Relaxed surfaces of ReIr (P-6m2)

Miller indices refer to the conventional cell with roughly a = 2.8 Å, c = 4.4 Å. A slab's termination, or an adsorbate's site, needn't be the most stable one. Unless it was free, the lattice is the bulk crystal's, which may come from another functional.

A (0001) slab (4 Ir and 4 Re atoms), relaxed in r2SCAN with the first 4 atoms held:
8
Lattice="2.7507 0 0 -1.3754 2.3822 0 0 0 29.8307" pbc="T T F"
Re 0 0 11.634
Ir 0 1.588 13.822
Re 0 0 16.009
Ir 0 1.588 18.196
Re 0 0 7.306
Ir 0 1.588 9.437
Re 0 0 20.39
Ir 0 1.588 22.479

A (10-10) slab (7 Ir and 7 Re atoms), relaxed in r2SCAN with the first 6 atoms held:
14
Lattice="2.7507 0 0 0 4.3745 0 0 0 29.6073" pbc="T T F"
Re 0 0 12.024
Ir 1.375 2.187 12.818
Re 1.375 0 14.407
Ir 0 2.187 15.201
Re 0 0 16.789
Ir 1.375 2.187 17.583
Re 0 0 7.387
Ir 1.375 2.187 8.021
Re 1.375 0 9.617
Ir 0 2.187 10.433
Re 1.375 0 19.178
Ir 0 2.187 19.94
Re 0 0 21.564
Ir 1.375 2.187 22.228

A (10-11) slab (7 Ir and 7 Re atoms), relaxed in r2SCAN with the first 6 atoms held:
14
Lattice="2.7507 0 0 1.3754 4.9811 0 0 0 27.4213" pbc="T T F"
Ir 2.751 4.244 11.444
Re 2.751 1.563 11.793
Ir 1.375 3.104 13.536
Re 1.375 0.424 13.885
Ir 2.751 1.965 15.628
Re 1.375 4.266 15.977
Ir 1.373 1.586 7.367
Re 2.75 3.823 7.634
Ir 2.75 0.392 9.352
Re 1.374 2.712 9.656
Ir 1.375 0.838 17.722
Re 2.752 3.139 18.091
Ir 1.375 4.67 19.784
Re 1.379 1.98 20.039
